Relaxed structures from a DFT study of the reaction B(CH3)3(g) → B(CH3)2* + CH3* (dissociative adsorption; B(CH3)2 goes to the C atom and CH3 to the Si atom) at an atom of a step's edge and a top atom bonded to it (bare C and bare Si) on otherwise H-covered 4H-SiC(0001) with bilayer steps

They can include metastable forms and reference structures, such as a clean host or a free molecule. Learned potentials proposed many of the starting structures, and made any amorphous part.

A slab (BC83H71Si80), relaxed in r2SCAN+rVV10 with the first 96 atoms held:
235
Lattice="12.2996 0 0 0 21.3035 0 0 0 22.5" pbc="T T F"
H 0 1.775 6
H 3.075 1.775 6
H 6.15 1.775 6
H 9.225 1.775 6
H 1.537 4.438 6
H 4.612 4.438 6
H 7.687 4.438 6
H 10.762 4.438 6
H 0 7.101 6
H 3.075 7.101 6
H 6.15 7.101 6
H 9.225 7.101 6
H 1.537 9.764 6
H 4.612 9.764 6
H 7.687 9.764 6
H 10.762 9.764 6
H 0 12.427 6
H 3.075 12.427 6
H 6.15 12.427 6
H 9.225 12.427 6
H 1.537 15.09 6
H 4.612 15.09 6
H 7.687 15.09 6
H 10.762 15.09 6
H 0 17.753 6
H 3.075 17.753 6
H 6.15 17.753 6
H 9.225 17.753 6
H 1.537 20.416 6
H 4.612 20.416 6
H 7.687 20.416 6
H 10.762 20.416 6
C 0 1.775 7.08
C 3.075 1.775 7.08
C 6.15 1.775 7.08
C 9.225 1.775 7.08
C 1.537 4.438 7.08
C 4.612 4.438 7.08
C 7.687 4.438 7.08
C 10.762 4.438 7.08
C 0 7.101 7.08
C 3.075 7.101 7.08
C 6.15 7.101 7.08
C 9.225 7.101 7.08
C 1.537 9.764 7.08
C 4.612 9.764 7.08
C 7.687 9.764 7.08
C 10.762 9.764 7.08
C 0 12.427 7.08
C 3.075 12.427 7.08
C 6.15 12.427 7.08
C 9.225 12.427 7.08
C 1.537 15.09 7.08
C 4.612 15.09 7.08
C 7.687 15.09 7.08
C 10.762 15.09 7.08
C 0 17.753 7.08
C 3.075 17.753 7.08
C 6.15 17.753 7.08
C 9.225 17.753 7.08
C 1.537 20.416 7.08
C 4.612 20.416 7.08
C 7.687 20.416 7.08
C 10.762 20.416 7.08
Si 0 0 7.707
Si 3.075 0 7.707
Si 6.15 0 7.707
Si 9.225 0 7.707
Si 1.537 2.663 7.707
Si 4.612 2.663 7.707
Si 7.687 2.663 7.707
Si 10.762 2.663 7.707
Si 0 5.326 7.707
Si 3.075 5.326 7.707
Si 6.15 5.326 7.707
Si 9.225 5.326 7.707
Si 1.537 7.989 7.707
Si 4.612 7.989 7.707
Si 7.687 7.989 7.707
Si 10.762 7.989 7.707
Si 0 10.652 7.707
Si 3.075 10.652 7.707
Si 6.15 10.652 7.707
Si 9.225 10.652 7.707
Si 1.537 13.315 7.707
Si 4.612 13.315 7.707
Si 7.687 13.315 7.707
Si 10.762 13.315 7.707
Si 0 15.978 7.707
Si 3.075 15.978 7.707
Si 6.15 15.978 7.707
Si 9.225 15.978 7.707
Si 1.537 18.641 7.707
Si 4.612 18.641 7.707
Si 7.687 18.641 7.707
Si 10.762 18.641 7.707
C 0 0.006 9.546
C 3.075 0.007 9.546
C 6.15 0.008 9.547
C 9.225 0.007 9.546
C 1.537 2.649 9.578
C 10.762 2.65 9.579
C 4.613 2.65 9.579
C 7.687 2.652 9.58
C 0 5.297 9.601
C 3.074 5.296 9.6
C 6.15 5.297 9.61
C 9.225 5.297 9.602
C 1.537 7.969 9.601
C 4.609 7.975 9.592
C 7.687 7.967 9.604
C 10.762 7.969 9.603
C 0 10.645 9.607
C 3.073 10.648 9.608
C 6.154 10.647 9.608
C 9.231 10.647 9.608
C 1.538 13.322 9.593
C 4.613 13.319 9.598
C 7.688 13.322 9.593
C 10.762 13.321 9.596
C 0 15.995 9.6
C 3.075 15.995 9.6
C 6.15 15.995 9.6
C 9.225 15.996 9.6
C 1.538 18.677 9.65
C 4.613 18.677 9.65
C 7.687 18.677 9.65
C 10.762 18.677 9.649
Si 0 1.756 10.172
Si 3.074 1.757 10.172
Si 6.15 1.757 10.173
Si 9.225 1.757 10.172
Si 1.538 4.401 10.23
Si 4.607 4.4 10.232
Si 7.69 4.401 10.234
Si 10.764 4.401 10.23
Si 0.003 7.068 10.233
Si 3.077 7.069 10.233
Si 6.138 7.071 10.216
Si 9.228 7.065 10.233
Si 1.542 9.747 10.244
Si 10.768 9.746 10.243
Si 7.692 9.751 10.213
Si 0.002 12.43 10.206
Si 3.075 12.427 10.219
Si 6.151 12.43 10.216
Si 9.224 12.434 10.206
Si 1.538 15.099 10.213
Si 4.613 15.098 10.215
Si 7.687 15.1 10.213
Si 10.763 15.101 10.214
Si 0 17.771 10.244
Si 3.075 17.77 10.245
Si 6.15 17.771 10.245
Si 9.225 17.772 10.245
Si 4.609 9.768 10.287
Si 1.538 20.496 10.257
Si 4.613 20.496 10.257
Si 7.687 20.497 10.257
Si 10.762 20.496 10.257
H -0.001 12.463 11.698
H 3.06 12.475 11.707
H 6.169 12.474 11.704
H 9.221 12.459 11.699
H 1.537 15.093 11.704
H 4.614 15.097 11.706
H 7.688 15.091 11.704
H 10.762 15.094 11.704
H 0 17.737 11.736
H 3.075 17.737 11.736
H 6.15 17.736 11.736
H 9.225 17.737 11.736
C -0.001 1.586 12.048
C 3.075 1.588 12.048
C 6.15 1.59 12.049
C 9.225 1.587 12.048
C 1.535 4.291 12.118
C 4.612 4.296 12.119
C 7.689 4.295 12.122
C 10.763 4.294 12.118
C 0 6.994 12.121
C 3.065 6.988 12.118
C 9.227 6.993 12.122
C 1.542 9.637 12.114
C 7.693 9.637 12.113
C 10.764 9.637 12.12
C 4.602 9.653 12.121
C 6.158 6.991 12.163
Si 1.538 0.519 12.346
Si 4.612 0.52 12.347
Si 7.687 0.52 12.347
Si 10.762 0.517 12.346
Si 6.09 8.814 12.449
H 1.552 10.652 12.535
H 7.647 10.658 12.507
H 10.764 10.652 12.542
Si 0.001 3.361 12.719
Si 3.072 3.363 12.719
Si 6.149 3.365 12.721
Si 9.228 3.361 12.721
Si 1.538 6.086 12.732
Si 4.589 6.086 12.739
Si 7.705 6.08 12.748
Si 10.769 6.086 12.734
Si 0.012 8.773 12.749
Si 3.107 8.794 12.728
Si 9.233 8.766 12.745
H 1.538 21.203 13.698
H 4.613 21.205 13.699
H 7.687 21.204 13.699
H 10.761 21.201 13.698
H 6.794 12.361 14.136
H 9.228 3.349 14.211
H 12.298 3.349 14.21
H 3.075 3.351 14.21
H 6.149 3.354 14.212
H 1.533 6.089 14.224
H 4.594 6.08 14.231
H 7.713 6.083 14.24
H 10.762 6.096 14.226
H 0.001 8.775 14.24
H 3.054 8.751 14.218
H 9.221 8.777 14.236
H 3.948 11.418 14.397
H 7.965 11.169 14.75
H 6.901 8.728 14.84
C 7.008 11.655 14.946
H 5.125 8.521 15.127
B 5.789 10.698 15.193
C 6.004 9.141 15.325
C 4.368 11.313 15.408
H 4.378 12.317 15.837
H 7.135 12.289 15.833
H 3.672 10.684 15.966
H 6.216 8.975 16.395
